Relaxed structures: amorphous SiO2/HfO2 with an oxide layer of 75% Al and 25% Be

Each slab has the added oxide between SiO2 below and HfO2 above. Learned potentials melted, quenched and relaxed it. DFT then relaxed only its middle, for up to 12 steps.

A slab (Al6Be2Hf24O107Si24), relaxed in r2SCAN:
163
Lattice="10.5 0 0 0 10.5 0 0 0 28" pbc="T T F"
O 4.016 4.548 5.296
O 1.372 5.433 5.415
O 9.2 5.596 5.368
O 5.059 8.904 5.377
O 6.581 5.103 5.502
O 3.246 7.139 5.476
O 7.426 7.683 5.541
O 7.062 10.428 5.614
O 5.934 2.507 5.66
O 8.515 2.015 5.763
O 2.529 9.743 5.754
O 0.161 3.307 5.936
Si 2.9 5.617 5.883
Si 5.436 4.038 5.967
Si 7.759 6.128 5.95
Si 3.629 8.592 6.047
Si 6.535 8.962 6.043
O 0.315 0.647 6.066
Si 0.003 4.905 6.089
Si 7.073 1.446 6.193
Si 9.963 1.967 6.466
Si 1.467 10.311 6.839
O 2.956 5.472 7.509
O 5.168 4.098 7.583
O 7.894 6.068 7.561
O 0.84 8.974 7.557
O 10.377 5.223 7.688
O 3.792 8.636 7.683
O 6.391 8.9 7.682
O 7.075 1.338 7.812
O 2.117 0.875 7.913
O 5.305 6.587 8.042
O 9.82 1.981 8.086
Si 4.356 5.309 8.307
O 4.625 1.343 8.391
Si 5.158 8.145 8.424
Si 9.157 5.873 8.541
O 9.609 7.441 8.877
Si 0.077 8.703 8.965
Si 3.148 1.226 9.105
Si 6.081 1.369 9.095
O 9.804 10.1 9.304
Si 9.802 1.201 9.468
O 2.862 2.646 9.914
O 9.114 5.083 9.923
O 4.291 5.402 9.928
O 5.169 7.995 10.038
O 6.209 0.034 10.073
O 6.047 2.672 10.075
O 1.222 8.502 10.098
O 2.959 0.046 10.222
O 0.547 1.814 10.258
O 8.518 1.57 10.376
Si 5.287 6.48 10.669
Si 1.622 2.766 10.987
Be 10.018 4.853 11.102
O 6.675 5.86 11.122
Si 1.973 9.547 11.07
O 0.954 4.196 11.412
Si 5.822 2.712 11.69
Si 6.081 10.444 11.696
Si 8.372 1.568 11.989
O 0.842 10.254 11.984
O 5.232 1.249 12.129
O 2.929 8.73 12.053
O 4.574 6.737 12.189
O 4.888 3.837 12.28
O 7.625 0.099 12.351
O 1.912 2.059 12.431
O 7.328 2.743 12.364
Al 7.992 6.182 12.371
O 8.138 7.866 12.366
O 9.572 5.305 12.528
O 5.498 9.18 12.478
O 9.76 1.745 12.715
Si 4.215 8.272 12.837
Si 0.738 1.062 12.973
Al 5.194 5.281 13.097
Be 8.145 9.01 13.243
Al 0.691 4.809 13.341
O 1.942 5.945 13.623
O 6.858 5.625 13.712
O 4.019 8.051 14.399
O 0.684 0.592 14.474
O 0.738 3.66 14.649
O 4.531 5.524 14.71
O 8.598 9.228 14.671
Al 2.979 6.574 14.81
Al 10.299 9.665 14.922
O 0.978 8.416 15.026
Al 6.186 5.846 15.312
O 6.378 7.263 16.286
O 2.879 1.97 16.541
O 2.844 7.084 16.504
O 9.658 2.035 16.601
Hf 0.967 3.248 16.565
O 2.818 4.451 16.649
O 6.42 4.648 16.559
O 6.28 2.121 16.675
O 9.667 4.537 16.728
O 6.257 9.74 16.677
O 9.942 9.839 16.688
O 9.764 7.34 16.771
O 2.884 9.647 16.791
Hf 4.577 8.549 16.939
Hf 8.121 8.553 16.854
Hf 4.458 3.105 17.027
Hf 1.138 8.394 16.985
Hf 8.073 3.179 17.094
Hf 2.742 0.629 18.16
Hf 6.3 0.618 18.183
Hf 9.851 0.692 18.201
O 1.053 1.771 18.248
Hf 2.775 5.741 18.172
Hf 9.815 5.884 18.18
Hf 6.336 5.907 18.262
O 4.614 7.006 18.278
O 1.135 6.939 18.421
O 7.939 7.057 18.358
O 4.519 1.727 18.477
O 8.038 1.763 18.528
O 1.043 4.454 18.547
O 8.084 9.732 18.544
O 4.588 4.437 18.605
O 4.627 9.697 18.646
O 7.98 4.479 18.674
O 1.054 9.749 18.661
O 2.806 0.358 20.312
O 6.309 0.357 20.309
O 9.806 0.358 20.314
O 2.808 5.606 20.3
O 6.309 5.607 20.299
O 9.808 5.606 20.299
O 2.808 3.077 20.499
O 6.305 3.078 20.5
O 9.806 3.079 20.5
O 2.808 8.332 20.504
O 6.306 8.331 20.503
O 9.807 8.331 20.504
Hf 1.057 4.192 20.781
Hf 4.557 4.191 20.783
Hf 8.056 4.193 20.781
Hf 1.057 9.446 20.796
Hf 4.558 9.444 20.794
Hf 8.057 9.445 20.795
Hf 2.807 1.609 21.894
Hf 6.306 1.607 21.893
Hf 9.805 1.61 21.895
Hf 2.807 6.853 21.886
Hf 6.306 6.854 21.886
Hf 9.806 6.852 21.886
O 1.058 0.312 22.271
O 4.561 0.31 22.268
O 8.055 0.312 22.27
O 1.057 2.754 22.311
O 4.555 2.752 22.314
O 8.055 2.754 22.312
O 1.056 5.558 22.256
O 4.558 5.557 22.256
O 8.059 5.559 22.256
O 1.057 7.998 22.315
O 4.555 7.998 22.316
O 8.055 7.999 22.314

A slab (Al6Be2Hf24O107Si24), relaxed in r2SCAN:
163
Lattice="10.5 0 0 0 10.5 0 0 0 28" pbc="T T F"
O 6.726 3.791 5.083
O 4.233 2.712 5.153
O 1.91 1.123 5.543
O 9.252 4.657 5.579
O 4.84 5.424 5.747
Si 5.255 3.833 5.768
O 0.233 6.815 5.896
O 0.331 9.541 5.918
Si 3.357 1.663 6.069
Si 7.985 3.82 6.111
O 4.16 0.255 6.297
O 8.288 2.269 6.43
O 8.543 8.26 6.372
Si 10.364 5.351 6.535
Si 10.164 8.204 6.531
Si 1.011 0.326 6.644
O 1.026 4.237 6.678
O 6.202 9.382 6.771
O 4.175 7.852 6.903
Si 4.406 6.244 7.113
Si 4.647 9.438 7.15
O 10.489 1.35 7.35
O 2.946 2.609 7.351
O 5.408 3.419 7.365
Si 7.622 9.087 7.425
O 7.623 4.59 7.502
O 3.037 5.492 7.504
Si 8.918 1.454 7.668
Si 2.288 4.052 7.679
O 8.337 10.475 7.762
O 1.908 10.267 7.869
O 9.9 5.67 8.067
O 10.433 8.205 8.146
O 5.475 5.844 8.322
Si 6.268 4.406 8.354
O 4.267 9.809 8.691
O 7.386 8.302 8.81
O 8.599 2.178 9.065
Si 10.288 6.881 9.073
Si 2.792 10.237 9.208
O 2.029 3.934 9.282
O 6.679 3.79 9.791
O 1.206 6.765 9.86
O 9.034 6.963 10.103
O 1.95 9.23 10.131
O 3.003 1 10.164
Si 7.514 7.543 10.226
Si 8.073 3.061 10.318
O 3.807 7.542 10.543
O 6.287 6.538 10.645
O 9.194 4.197 10.673
Si 2.213 7.766 10.691
Si 2.514 4.21 10.802
O 3.889 5.081 10.846
Si 4.756 6.411 11.231
O 7.49 8.57 11.468
O 7.823 2.165 11.624
O 1.196 4.742 11.594
Si 2.503 1.395 11.66
O 2.924 2.945 11.699
O 0.892 1.169 11.79
Si 10.104 4.718 11.908
O 1.779 7.736 12.234
O 9.757 6.176 12.467
O 9.812 9.214 12.488
O 4.795 6.567 12.842
Al 0.158 7.584 12.772
Si 8.139 9.023 12.848
Al 0.136 0.225 12.967
O 3.147 0.707 12.968
O 9.808 3.687 13.138
Al 7.886 1.543 13.221
O 7.457 10.374 13.3
O 8.312 7.933 14.027
O 9.54 1.209 14.076
Be 2.771 1.172 14.34
Al 4.146 6.589 14.407
O 7.078 2.448 14.458
O 0.558 7.505 14.513
O 0.906 10.237 14.484
O 1.937 2.579 14.649
Hf 0.044 3.186 14.82
O 4.575 3.375 14.848
O 2.756 5.552 14.813
Al 2.984 3.87 15.337
Be 1.336 6.155 15.304
Si 5.934 2.849 15.443
O 3.756 8.02 15.397
O 3.273 0.356 15.613
O 0.439 4.896 15.617
Hf 2.04 8.996 15.629
Al 10.048 0.25 15.729
O 8.039 5.952 15.692
O 5.296 6.178 15.735
Hf 9.326 7.505 15.665
O 9.025 9.373 16.212
Si 6.662 5.58 16.322
O 9.98 2.005 16.511
O 6.574 3.96 16.543
O 1.332 7.257 16.617
O 5.68 1.811 16.712
O 0.831 10.139 16.929
O 2.822 3.608 17.084
O 5.801 9.45 17.085
Hf 4.349 0.356 17.247
Hf 4.615 7.509 17.466
O 3.171 9.145 17.7
O 6.509 6.25 17.818
O 9.694 6.326 17.798
O 3.246 6.345 18.23
Hf 9.679 2.528 18.409
Hf 1.218 6.326 18.372
O 8.081 1.284 18.483
Hf 6.53 2.746 18.49
O 2.955 1.208 18.598
O 8.213 3.991 18.743
Hf 7.018 9.709 18.673
Hf 1.57 9.96 18.706
Hf 2.913 3.199 18.91
O 0.771 4.238 19.02
Hf 8.164 6.269 18.962
O 8.225 8.213 19.015
O 5.609 0.901 19.12
O 4.943 3.879 19.053
O 0.288 1.05 19.204
O 0.744 8.104 19.19
O 5.49 8.215 19.205
O 1.605 2.731 20.793
O 6.855 2.733 20.793
O 1.603 6.221 20.795
O 6.854 6.224 20.795
O 1.601 9.722 20.791
O 6.851 9.727 20.789
O 4.327 2.724 20.993
O 9.576 2.725 20.987
O 4.325 6.221 20.994
O 9.575 6.224 20.991
O 4.323 9.72 20.987
O 9.574 9.725 20.981
Hf 0.189 0.975 21.273
Hf 5.436 0.972 21.275
Hf 0.192 4.474 21.277
Hf 5.442 4.473 21.281
Hf 0.188 7.974 21.274
Hf 5.437 7.971 21.277
Hf 2.853 2.721 22.38
Hf 8.103 2.723 22.377
Hf 2.851 6.219 22.382
Hf 8.103 6.224 22.38
Hf 2.85 9.718 22.378
Hf 8.102 9.724 22.373
O 1.555 0.975 22.747
O 6.806 0.977 22.746
O 1.554 7.971 22.75
O 6.807 7.978 22.748
O 3.995 0.966 22.8
O 9.247 0.972 22.798
O 1.558 4.474 22.755
O 4.001 4.469 22.807
O 6.809 4.477 22.756
O 9.251 4.472 22.8
O 3.996 7.971 22.805
O 9.247 7.977 22.799

A slab (Al6Be2Hf24O107Si24), relaxed in r2SCAN:
163
Lattice="10.5 0 0 0 10.5 0 0 0 29" pbc="T T F"
O 2.177 1.953 5.298
O 4.917 3.121 5.56
O 10.025 1.533 5.716
O 7.594 2.522 5.813
O 1.139 9.95 5.818
O 7.888 10.375 5.945
Si 1.027 1.058 6.077
Si 3.613 2.255 6.071
O 4.228 0.771 6.245
O 7.317 7.693 6.343
Si 8.544 1.323 6.361
Si 6.32 3.353 6.397
O 6.665 4.953 6.405
O 0.892 7.412 6.557
O 9.104 5.886 6.678
O 3.289 8.769 6.696
O 0.946 4.78 6.899
Si 1.653 8.799 6.865
Si 7.343 9.203 6.946
Si 7.544 6.204 6.985
Si 0.102 6.146 7.207
Si 4.272 9.977 7.215
O 5.803 9.532 7.337
O 3.107 3.1 7.371
O 1.308 1.248 7.682
O 6.145 2.661 7.876
Si 2.081 4.221 7.907
O 8.712 1.345 8.006
O 8.376 9.32 8.226
O 3.034 5.487 8.262
O 1.35 9.315 8.407
O 3.615 0.023 8.6
O 7.179 6.339 8.564
Si 2.012 0.276 8.794
O 10.498 6.438 8.787
Si 8.544 0.18 9.13
O 1.625 3.553 9.33
Si 5.926 3.115 9.424
O 5.189 4.524 9.357
Si 3.967 5.552 9.562
O 4.699 6.992 9.551
Si 6.305 7.034 9.794
O 9.79 0.128 10.133
O 7.277 0.469 10.065
O 7.372 3.294 10.216
O 6.591 8.548 10.299
O 1.784 0.542 10.365
O 4.984 2.166 10.352
Si 0.023 6.357 10.383
O 1.372 7.205 10.718
O 3.087 5.099 10.848
Si 1.733 4.158 10.851
O 0.286 4.88 10.954
O 6.581 6.128 11.095
O 9.094 6.752 11.051
Si 0.483 0.025 11.19
Si 6.808 9.883 11.193
Si 7.675 3.223 11.796
O 5.515 0.105 11.851
Si 5.105 1.67 11.898
O 0.467 9.125 11.939
Si 7.888 6.274 12.032
O 1.808 3.253 12.152
Si 1.405 7.824 12.215
O 8.74 2.249 12.422
O 7.878 9.719 12.38
O 0.48 0.958 12.521
O 6.228 2.794 12.539
O 7.909 4.67 12.557
O 3.908 1.812 12.905
O 2.764 8.227 12.951
O 0.569 6.792 13.112
O 7.626 7.19 13.292
Al 9.656 1.397 13.6
Hf 2.034 1.938 13.579
Hf 7.856 9.039 14.261
Hf 6.454 4.112 14.406
O 2.689 0.079 14.602
Al 2.816 8.827 14.588
O 8.878 0.368 14.794
O 0.303 2.064 14.796
Al 0.423 6.862 14.788
O 5.032 5.338 14.92
O 6.322 9.779 14.994
O 7.968 5.034 15.266
O 9.35 7.613 15.296
Be 3.64 0.992 15.395
O 1.333 8.241 15.448
O 2.879 2.369 15.458
O 6.38 2.58 15.487
O 4.264 8.333 15.47
O 0.4 5.357 15.581
Al 5.254 6.9 15.721
Si 8.282 6.47 15.907
O 6.95 7.376 15.878
Be 5.253 9.546 16.069
Al 9.186 1.349 16.351
O 4.567 0.521 16.507
O 0.088 0.344 16.93
Hf 1.432 1.958 16.871
Al 5.885 1.852 17.068
O 10.013 2.839 17.121
Hf 0.321 8.918 17.184
O 7.676 1.102 17.281
Hf 0.228 4.792 17.425
O 8.986 6.154 17.356
O 4.959 6.343 17.353
Hf 3.719 4.708 17.541
O 4.986 3.301 17.588
O 1.983 6.194 17.578
O 1.937 3.697 17.67
O 5.598 9.097 17.716
O 8.826 8.942 17.804
O 2.196 9.079 17.923
O 2.349 1.192 18.491
Hf 7.242 9.995 18.539
Hf 3.833 10.167 18.534
O 5.589 1.004 18.781
O 0.259 7.981 19.051
Hf 5.592 7.052 19.154
Hf 8.879 7.069 19.192
Hf 2.171 7.267 19.189
O 10.485 5.432 19.355
O 3.797 5.502 19.381
O 7.215 5.653 19.393
O 3.938 8.246 19.53
O 7.197 8.199 19.604
O 0.275 2.931 20.215
O 3.767 2.881 20.319
O 7.303 2.865 20.29
O 7.532 0.316 20.417
O 3.736 0.317 20.471
O 0.216 0.487 20.547
Hf 1.971 1.865 20.626
Hf 5.511 1.961 20.684
Hf 9.083 1.94 20.829
O 2.003 6.348 21.099
O 5.505 6.347 21.093
O 9.018 6.344 21.097
Hf 0.275 4.811 21.297
Hf 3.775 4.814 21.296
Hf 7.28 4.811 21.295
O 2.024 3.825 21.794
O 5.525 3.828 21.792
O 9.024 3.821 21.803
O 2.008 8.918 21.775
O 5.514 8.92 21.763
O 9.008 8.915 21.778
Hf 0.254 10.017 22.323
Hf 3.755 10.019 22.312
Hf 7.256 10.019 22.324
O 2.014 0.855 22.477
O 5.513 0.855 22.48
O 9.015 0.851 22.495
Hf 9.014 7.247 22.905
Hf 2.011 7.25 22.904
Hf 5.512 7.255 22.899
O 0.265 5.996 23.042
O 3.764 6 23.036
O 7.265 6.002 23.033
O 0.26 8.437 23.624
O 3.767 8.441 23.615
O 7.254 8.44 23.624

A slab (Al6Be2Hf24O107Si24), relaxed in r2SCAN:
163
Lattice="10.5 0 0 0 10.5 0 0 0 28" pbc="T T F"
O 7.251 0.693 5.239
O 4.544 0.043 5.323
O 0.292 7.362 5.27
O 1.915 9.595 5.395
O 9.718 9.804 5.355
O 3.735 7.748 5.464
O 5.562 2.706 5.713
O 0.119 4.393 5.688
Si 0.486 8.895 5.84
Si 3.477 9.357 5.845
Si 5.759 1.071 5.876
Si 8.717 0.44 5.971
O 9.642 1.796 5.97
O 4.323 5.068 5.97
Si 0.344 5.976 6.167
Si 3.5 6.407 6.426
Si 5.507 4.121 6.585
O 1.92 6.02 6.644
Si 10.071 3.192 6.682
O 6.832 5.11 6.717
O 9.479 6.137 7.096
O 8.721 3.647 7.447
O 8.28 10.356 7.443
O 5.866 0.78 7.473
O 0.529 8.757 7.474
O 3.595 9.379 7.474
Si 8.234 5.179 7.584
O 0.654 3.058 7.898
O 4.152 6.838 7.853
O 6.113 8.684 7.859
O 5.189 3.599 8.093
Si 6.819 10.139 8.126
Si 4.563 8.34 8.278
O 0.574 0.648 8.47
O 2.916 2.05 8.478
Si 0.458 9.596 8.846
Si 1.327 2.025 8.906
Si 4.119 2.943 9.095
O 8.011 5.46 9.149
O 9.604 9.321 9.64
O 7.116 10.293 9.713
O 3.457 4.289 9.774
O 4.345 8.264 9.891
O 1.65 9.294 9.91
O 7.659 7.828 10.145
O 4.774 2.002 10.259
O 5.803 6.066 10.352
Si 7.4 6.28 10.372
Si 8.201 9.294 10.405
O 1.164 2.428 10.454
Si 4.864 7.203 11.019
Si 3.166 4.577 11.308
Si 1.792 9.805 11.448
O 2.95 0.452 11.56
O 9.723 4.188 11.569
Si 4.055 1.654 11.679
O 3.714 6.135 11.699
O 1.662 4.922 11.792
Al 0.673 3.331 11.861
O 7.936 5.962 11.866
O 0.435 0.032 11.96
O 8.464 9.608 11.97
O 3.487 3.175 12.12
O 5.57 8.066 12.134
O 1.968 8.452 12.338
O 8.815 1.698 12.431
Si 9.465 0.231 12.575
Si 9.142 5.197 12.604
O 5.014 1.171 12.86
Hf 2.122 6.669 13.178
O 10.2 6.265 13.374
Be 5.205 8.402 13.519
O 0.592 2.796 13.575
O 8.427 4.395 13.897
O 5.5 4.738 13.983
O 3.946 7.591 14.046
O 9.57 0.243 14.212
O 2.513 4.829 14.243
Hf 8.808 2.294 14.347
O 6.059 9.459 14.466
Al 6.983 5.287 14.581
O 7.643 6.948 14.609
Hf 5.255 0.972 14.782
Al 4.11 4.277 14.811
O 6.95 1.942 14.857
Al 1.756 2.666 14.881
Al 9.44 6.912 14.874
O 3.619 2.525 14.992
O 1.72 7.05 15.184
O 9.395 8.512 15.506
O 3.734 10.053 15.458
O 1.34 1.131 15.726
Hf 7.16 8.586 15.844
Al 1.959 5.395 15.909
Hf 3.458 8.146 15.877
Hf 10.198 10.26 16.14
O 9.322 1.706 16.277
O 1.43 3.708 16.291
O 7.059 5.064 16.28
O 3.787 5.454 16.262
O 9.67 5.931 16.29
O 5.46 7.727 16.644
O 1.62 9.332 16.681
O 7.987 10.111 16.87
Hf 2.845 0.659 16.968
O 4.87 1.144 16.956
O 1.36 5.736 17.569
O 5.36 3.78 17.678
Si 6.861 4.421 17.68
Si 10.316 6.219 17.715
Hf 4.583 6.061 18.011
O 3.219 7.609 17.979
Hf 8.596 1.218 18.113
O 7.924 3.31 18.106
O 2.922 2.336 18.3
O 10.344 7.691 18.325
O 10.224 10.479 18.348
Hf 1.458 3.703 18.389
Hf 1.596 8.651 18.561
Hf 5.007 2.107 18.658
O 10.23 2.652 18.783
O 6.563 5.602 18.793
O 2.918 10.293 18.807
O 9.882 5.138 18.874
O 6.685 1.023 18.958
Be 9.121 3.733 19.036
O 3.218 5.037 18.982
O 1.422 3.936 20.534
O 4.922 3.934 20.532
O 8.419 3.936 20.535
O 1.423 9.186 20.532
O 4.92 9.183 20.533
O 8.419 9.186 20.53
O 1.422 1.212 20.727
O 4.921 1.21 20.728
O 8.421 1.212 20.727
O 1.42 6.461 20.726
O 4.921 6.458 20.727
O 8.42 6.46 20.727
Hf 3.17 0.095 21.018
Hf 6.67 0.095 21.018
Hf 10.171 0.098 21.014
Hf 3.17 5.345 21.016
Hf 6.67 5.345 21.018
Hf 10.17 5.346 21.018
Hf 1.422 2.681 22.118
Hf 4.922 2.68 22.116
Hf 8.421 2.681 22.118
Hf 1.422 7.931 22.114
Hf 4.921 7.929 22.116
Hf 8.421 7.931 22.114
O 3.171 1.531 22.545
O 6.672 1.531 22.544
O 10.171 1.533 22.542
O 3.172 3.972 22.489
O 6.668 3.972 22.49
O 10.171 3.974 22.491
O 3.17 6.78 22.541
O 6.671 6.781 22.543
O 10.171 6.784 22.542
O 3.17 9.222 22.49
O 6.671 9.222 22.489
O 10.17 9.224 22.484

A slab (Al6Be2Hf24O107Si24), relaxed in r2SCAN:
163
Lattice="10.5 0 0 0 10.5 0 0 0 28" pbc="T T F"
O 6.674 5.241 5.12
O 9.338 4.465 5.261
O 8.583 6.984 5.35
O 5.724 2.921 5.364
O 5.652 0.36 5.494
O 0.932 2.723 5.637
O 3.814 4.537 5.575
O 0.122 8.522 5.592
O 7.84 9.416 5.588
Si 8.158 5.497 5.75
O 5.369 8.294 5.74
O 1.144 0.239 5.835
Si 5.435 4.437 5.819
O 3.397 1.702 5.927
O 3.029 6.829 5.956
Si 9.041 8.372 6.006
Si 5.002 1.686 6.11
Si 0.051 3.935 6.215
Si 6.322 9.556 6.154
Si 1.845 1.586 6.337
O 1.177 5.092 6.437
Si 1.333 9.261 6.438
Si 2.759 5.348 6.538
O 2.973 9.179 6.481
Si 4.019 7.942 6.572
O 8.018 1.511 7.039
O 5.596 4.886 7.381
O 8.157 5.403 7.377
O 9.838 3.473 7.609
O 8.956 8.503 7.628
O 5.412 1.902 7.655
O 6.14 9.698 7.772
O 1.737 1.59 7.957
O 4.577 7.365 8.009
O 0.969 8.95 7.995
O 3.217 5.222 8.121
Si 7.021 1.883 8.163
Si 8.679 4.283 8.428
Si 4.744 5.787 8.434
Si 9.995 9.21 8.64
O 9.903 0.354 8.69
Si 0.371 1.623 8.797
O 7.448 3.324 8.886
Si 6.21 9.984 9.35
O 6.983 0.885 9.504
O 9.178 4.845 9.875
O 0.609 2.659 9.969
O 5.029 5.606 9.996
O 9.887 8.51 10.06
O 4.77 10.14 10.139
O 6.979 8.789 10.184
O 2.866 4.21 10.68
Si 1.551 3.421 11.145
O 0.288 0.116 11.25
Si 4.238 4.91 11.24
Si 9.468 4.954 11.444
Si 10.052 9.235 11.481
Si 4.669 10.332 11.746
O 5.257 3.82 11.845
O 0.488 4.51 11.756
Si 7.109 8.663 11.803
O 9.393 6.468 11.912
O 1.906 2.303 12.209
O 8.612 9.208 12.238
O 4.613 1.344 12.285
O 3.292 9.68 12.301
O 3.9 5.964 12.406
O 6.865 7.208 12.442
O 5.964 9.627 12.44
Al 0.587 1.247 12.519
O 0.58 8.364 12.459
O 7.082 2.108 12.59
O 9.696 2.227 12.55
O 8.369 4.406 12.726
Si 5.535 2.547 12.792
Si 8.396 2.718 13.254
Al 10.294 6.999 13.268
Al 7.594 6.07 13.503
Hf 2.164 9.053 13.692
O 0.81 0.213 13.903
Al 4.366 6.267 14.03
O 5.373 2.934 14.348
O 6.06 5.625 14.459
O 9 6.661 14.478
O 3.524 7.801 14.506
O 0.961 7.171 14.596
O 8.467 2.467 14.848
O 3.251 5.523 15.259
Be 2.351 6.86 15.302
Al 5.887 4.117 15.467
Be 10.067 7.468 15.515
Al 0.463 10.325 15.552
O 9.78 9.03 15.671
O 2.136 9.726 15.718
O 7.325 4.085 16.543
O 10.388 0.873 16.816
Hf 8.604 2.16 16.824
O 4.803 4.089 16.884
O 2.21 7.251 16.907
O 7.71 0.266 16.975
O 10.044 6.949 16.998
O 4.813 10.486 16.969
O 9.849 3.831 17.124
O 4.73 7.28 17.068
O 7.51 7.285 17.103
Hf 3.52 9.017 17.182
Hf 3.519 5.624 17.298
Hf 8.537 9.005 17.373
Hf 8.559 5.512 17.459
O 7.183 2.225 18.322
O 1.853 5.333 18.442
O 1.861 9.263 18.432
Hf 6.004 0.412 18.452
O 1.877 2.154 18.462
Hf 0.821 7.293 18.502
Hf 0.819 0.54 18.65
Hf 5.884 3.728 18.596
Hf 6.027 7.335 18.628
Hf 0.647 3.7 18.656
O 7.125 5.458 18.842
O 7.054 9.109 18.817
O 9.874 8.991 18.897
O 9.836 2.004 19.072
O 4.783 2.053 19.084
O 4.589 5.557 19.058
O 9.866 5.596 19.086
O 4.516 8.924 19.053
O 0.516 0.293 20.699
O 5.765 0.285 20.695
O 0.51 3.802 20.696
O 5.759 3.788 20.69
O 0.518 7.307 20.706
O 5.766 7.283 20.697
O 3.235 0.291 20.891
O 8.485 0.292 20.895
O 3.23 3.791 20.882
O 8.482 3.797 20.889
O 3.236 7.294 20.894
O 8.488 7.296 20.901
Hf 4.346 2.042 21.172
Hf 9.595 2.047 21.176
Hf 4.35 5.54 21.173
Hf 9.6 5.546 21.186
Hf 4.351 9.042 21.178
Hf 9.604 9.046 21.19
Hf 1.762 0.295 22.284
Hf 7.011 0.29 22.282
Hf 1.762 3.795 22.279
Hf 7.008 3.79 22.278
Hf 1.768 7.296 22.289
Hf 7.013 7.289 22.286
O 5.71 2.041 22.648
O 0.461 2.054 22.65
O 2.905 2.046 22.701
O 8.153 2.043 22.701
O 2.912 5.541 22.7
O 5.715 5.534 22.651
O 8.157 5.539 22.71
O 0.469 5.55 22.659
O 2.911 9.047 22.706
O 5.716 9.038 22.656
O 8.157 9.043 22.712
O 0.467 9.054 22.67

A slab (Al6Be2Hf24O107Si24), relaxed in r2SCAN:
163
Lattice="10.5 0 0 0 10.5 0 0 0 28" pbc="T T F"
O 9.456 5.36 5.159
O 6.75 5.894 5.18
O 4.896 7.964 5.154
O 4.37 0.25 5.455
O 1.628 4.806 5.541
O 0.571 7.324 5.455
O 4.18 5.397 5.612
O 2.514 9.02 5.556
Si 5.356 6.507 5.773
O 6.089 2.103 5.921
O 3.513 2.834 5.9
Si 0.357 5.767 5.894
Si 4.083 9.208 5.879
O 0.042 10.028 5.909
Si 8.049 5.33 5.985
Si 1.043 8.726 6.115
Si 3.06 4.377 6.213
Si 4.574 1.642 6.273
O 7.927 3.803 6.494
O 8.487 1.21 6.69
Si 7.349 2.369 6.902
Si 9.803 0.37 7.113
O 8.207 6.273 7.306
O 5.62 6.753 7.356
O 0.142 5.611 7.515
O 4.476 9.098 7.46
O 1.114 8.47 7.707
O 0.369 1.413 7.817
O 2.906 4.525 7.837
O 4.504 1.344 7.877
O 9.441 9.755 8.241
Si 4.758 7.742 8.293
O 6.78 2.412 8.438
Si 9.351 6.058 8.42
O 3.315 7.041 8.46
Si 0.017 8.71 8.865
Si 5.623 1.485 9.034
Si 2.754 5.64 9.118
O 9.539 7.455 9.172
Si 0.962 1.752 9.293
O 6.302 0.061 9.458
O 9.234 4.894 9.52
O 2.468 1.233 9.575
O 0.867 3.311 9.574
O 1.247 5.778 9.734
O 5.477 8.039 9.69
Si 0.186 4.609 10.242
O 0.836 8.865 10.221
O 0.11 0.997 10.401
O 4.84 2.018 10.355
Si 5.583 9.468 10.409
O 3.513 5.474 10.608
Si 3.549 1.085 10.753
O 4.131 10.054 10.804
O 8.879 10.438 11.613
Si 1.04 8.361 11.747
O 6.506 9.164 11.714
O 10.482 4.599 11.801
Si 10.396 0.535 11.911
O 2.513 7.689 11.853
Si 3.241 6.216 12.08
O 2.975 1.443 12.21
O 10.437 7.299 12.367
O 0.821 9.799 12.497
Si 7.72 9.842 12.488
Be 0.483 5.617 12.798
O 4.692 6.431 12.77
O 0.009 1.72 12.957
Be 9.019 7.383 13.049
O 2.146 5.515 13.132
O 7.927 6.297 13.279
O 7.15 0.492 13.513
O 8.397 8.807 13.57
Si 3.47 1.107 13.731
Al 6.147 6.536 13.704
O 4.891 1.959 13.881
O 7.352 3.212 13.875
O 3.752 10.043 13.932
Si 6.476 1.915 14.159
O 10.42 5.558 14.323
Al 0.425 1.815 14.624
O 2.314 1.755 14.745
Hf 8.508 4.738 14.661
O 5.779 7.974 14.815
Al 4.031 8.564 14.798
Al 1.642 5.732 14.992
O 6.429 5.506 15.109
O 2.731 7.285 15.071
O 9.749 0.51 15.211
Hf 8.11 10.073 15.327
O 9.814 3.094 15.374
O 6.767 1.347 15.665
O 2.103 4.38 16.198
O 3.943 9.065 16.491
O 8.347 5.608 16.553
Hf 6.475 6.902 16.599
O 8.369 8.258 16.561
O 0.816 6.432 16.721
O 4.466 1.089 16.823
O 1.004 1.452 16.925
O 0.878 8.877 16.873
Hf 2.887 2.369 16.962
O 4.508 6.484 16.999
Hf 9.448 1.994 17.113
Hf 2.61 7.671 17.144
O 8.216 0.311 17.172
Al 6.071 1.993 17.261
O 4.957 3.427 17.258
Al 10.029 7.657 17.353
O 7.619 2.967 17.608
Hf 1.097 4.921 18.137
O 6.147 8.68 18.054
O 10.027 3.657 18.19
Hf 4.457 10.088 18.199
Hf 8.27 4.741 18.341
Hf 4.383 4.981 18.294
Hf 1.026 10.276 18.325
O 2.691 3.684 18.53
O 6.423 5.786 18.539
Hf 7.909 9.531 18.554
O 6.179 0.874 18.74
O 2.788 1.004 18.702
O 2.668 6.247 18.738
O 9.783 6.222 18.722
O 9.764 8.824 18.721
O 2.75 8.99 18.693
O 9.883 0.983 18.864
O 1.028 5.048 20.419
O 4.535 5.048 20.421
O 8.029 5.045 20.422
O 1.028 10.297 20.418
O 4.538 10.297 20.42
O 8.029 10.296 20.423
O 1.027 2.321 20.611
O 4.53 2.322 20.613
O 8.027 2.321 20.619
O 1.03 7.572 20.611
O 4.532 7.572 20.614
O 8.03 7.571 20.616
Hf 2.78 1.208 20.902
Hf 6.279 1.205 20.908
Hf 9.777 1.206 20.905
Hf 2.78 6.458 20.902
Hf 6.281 6.455 20.906
Hf 9.779 6.457 20.904
Hf 1.029 3.792 22
Hf 4.53 3.792 22.003
Hf 8.029 3.791 22.006
Hf 1.031 9.042 22.001
Hf 4.533 9.042 22.003
Hf 8.032 9.041 22.005
O 2.778 2.644 22.426
O 6.277 2.641 22.433
O 9.78 2.643 22.43
O 2.779 5.084 22.372
O 6.279 5.082 22.38
O 9.778 5.084 22.377
O 2.781 7.894 22.428
O 6.281 7.891 22.432
O 9.783 7.893 22.428
O 2.781 10.335 22.371
O 6.28 10.332 22.381
O 9.78 10.334 22.378
